Relaxed structures: In0.4375Al0.375Ga0.1875Sb/In0.875Ga0.125As0.25Sb0.75 on In0.8125Ga0.1875Sb(001)

Each layer is strained to the substrate's lattice, and an alloy is one quasirandom cell.

Bulk In0.4375Al0.375Ga0.1875Sb, strained in its (001) plane (6 Al, 3 Ga, 7 In and 16 Sb atoms), relaxed in r2SCAN+rVV10:
32
Lattice="9.1203 0 0 0 9.1203 0 0 0 12.3297" pbc="T T T"
Al 4.575 4.604 0.791
Al 9.104 4.61 0.784
Al 4.576 9.071 0.796
In 9.101 9.068 0.789
Sb 2.28 4.662 2.216
Sb 6.839 4.575 2.289
Sb 2.371 9.021 2.313
Sb 6.744 9.115 2.385
In 2.309 2.311 3.815
Al 6.81 2.312 3.82
Ga 2.313 6.81 3.794
Al 6.816 6.816 3.802
Sb 0.015 6.839 5.191
Sb 9.035 2.278 5.327
Sb 4.553 6.747 5.289
Sb 4.644 2.373 5.426
Al 4.569 4.613 6.915
In 9.11 4.613 6.913
In 4.57 9.068 6.917
In 9.111 9.065 6.916
Sb 2.371 4.652 8.461
Sb 6.747 4.667 8.477
Sb 2.28 9.027 8.559
Sb 6.841 9.018 8.578
In 2.311 2.309 10.06
In 6.807 2.312 10.064
Ga 2.311 6.809 10.056
Ga 6.812 6.81 10.06
Sb 9.11 6.745 11.479
Sb 4.573 6.836 11.575
Sb 0.002 2.373 11.659
Sb 4.555 2.277 11.758

Bulk In0.875Ga0.125As0.25Sb0.75, strained in its (001) plane (4 As, 2 Ga, 14 In and 12 Sb atoms), relaxed in r2SCAN+rVV10:
32
Lattice="9.1203 0 0 0 9.1203 0 0 0 12.5335" pbc="T T T"
In 9.106 4.432 0.652
In 4.563 4.534 0.743
In 9.094 0.096 0.817
In 4.574 0.032 0.907
As 2.259 0.027 2.279
As 6.852 0.021 2.316
Sb 2.264 4.535 2.326
Sb 6.846 4.551 2.368
In 2.297 2.161 3.846
In 2.284 6.963 3.832
In 6.814 2.15 3.89
In 6.829 6.983 3.873
Sb 4.534 2.145 5.544
Sb 0.015 2.23 5.455
Sb 0.006 6.894 5.482
Sb 4.548 6.986 5.573
In 9.106 4.546 7.024
In 4.577 4.536 7.053
In 0.093 0.019 7.159
Ga 4.479 0.042 7.177
As 2.371 0.03 8.574
Sb 6.772 0.099 8.638
Sb 6.861 4.439 8.725
Sb 2.265 4.552 8.652
In 2.3 6.974 10.106
In 2.206 2.166 10.189
In 6.831 6.865 10.181
Ga 6.926 2.224 10.258
Sb 4.646 2.233 11.689
As 9.037 2.206 11.668
Sb 0.022 6.883 11.755
Sb 4.545 6.89 11.783

A superlattice of the two layers (11 Al, 6 As, 6 Ga, 31 In and 42 Sb atoms), relaxed in r2SCAN:
96
Lattice="9.1203 0 0 0 9.1203 0 0 0 37.3036" pbc="T T T"
Al 4.573 4.586 0.745
Al 9.102 4.58 0.771
Al 4.576 9.093 0.819
In 9.097 9.107 0.891
Sb 2.287 4.641 2.201
Sb 6.829 4.558 2.274
Sb 6.722 0.005 2.435
Sb 2.389 9.033 2.357
In 2.316 2.322 3.847
Al 6.8 2.322 3.849
Ga 2.319 6.793 3.793
Al 6.81 6.8 3.804
Sb 0.014 6.827 5.192
Sb 9.032 2.281 5.345
Sb 4.554 6.734 5.302
Sb 4.645 2.378 5.46
Al 4.568 4.614 6.939
In 9.108 4.612 6.932
In 4.569 9.061 6.932
In 9.108 9.056 6.923
Sb 2.371 4.651 8.477
Sb 6.744 4.665 8.495
Sb 2.278 9.024 8.577
Sb 6.839 9.015 8.597
In 2.314 2.312 10.079
In 6.803 2.314 10.086
Ga 2.312 6.802 10.074
Ga 6.808 6.803 10.079
Sb 9.11 6.731 11.488
Sb 4.571 6.828 11.6
Sb 0.002 2.39 11.677
Sb 4.553 2.284 11.792
Al 4.572 9.065 13.144
In 9.101 9.066 13.092
Al 4.572 4.609 13.169
Al 9.103 4.617 13.154
Sb 2.274 4.674 14.604
Sb 2.347 9.013 14.632
Sb 6.841 4.585 14.672
Sb 6.766 9.104 14.696
In 2.289 2.284 16.15
Al 6.832 2.279 16.146
Ga 2.286 6.845 16.173
Al 6.833 6.85 16.172
Sb 0.005 6.864 17.62
Sb 4.554 6.857 17.624
Sb 4.651 2.268 17.697
Sb 9.031 2.257 17.689
In 4.586 4.587 19.263
In 9.09 4.583 19.275
In 4.568 9.097 19.354
In 9.107 9.096 19.369
As 2.287 9.104 20.801
As 6.829 9.096 20.825
Sb 2.295 4.576 20.867
Sb 6.82 4.587 20.95
In 2.302 2.158 22.339
In 6.812 2.13 22.391
In 2.316 6.966 22.41
In 6.804 6.998 22.458
Sb 0.019 2.225 23.96
Sb 0.01 6.896 24.025
Sb 4.533 2.139 24.061
Sb 4.549 6.987 24.167
In 4.579 4.517 25.605
In 9.105 4.537 25.557
In 0.093 0.026 25.692
Ga 4.475 0.056 25.727
As 2.365 0.036 27.113
Sb 6.773 0.107 27.179
Sb 2.262 4.549 27.199
Sb 6.866 4.437 27.277
In 2.208 2.16 28.732
In 6.831 6.875 28.73
In 2.302 6.984 28.651
Ga 6.933 2.219 28.81
Sb 4.645 2.218 30.236
As 9.045 2.192 30.209
Sb 0.027 6.9 30.306
Sb 4.543 6.907 30.343
In 9.119 4.425 31.695
In 4.546 4.528 31.805
In 9.096 0.107 31.926
In 4.574 0.043 32.03
As 2.253 0.045 33.421
As 6.861 0.042 33.448
Sb 2.251 4.517 33.394
Sb 6.857 4.536 33.378
In 2.263 6.935 34.909
In 6.855 6.93 34.903
In 2.287 2.189 34.995
In 6.828 2.208 34.994
Sb -0.001 2.328 36.627
Sb 9.107 6.801 36.573
Sb 4.571 6.871 36.575
Sb 4.556 2.25 36.675
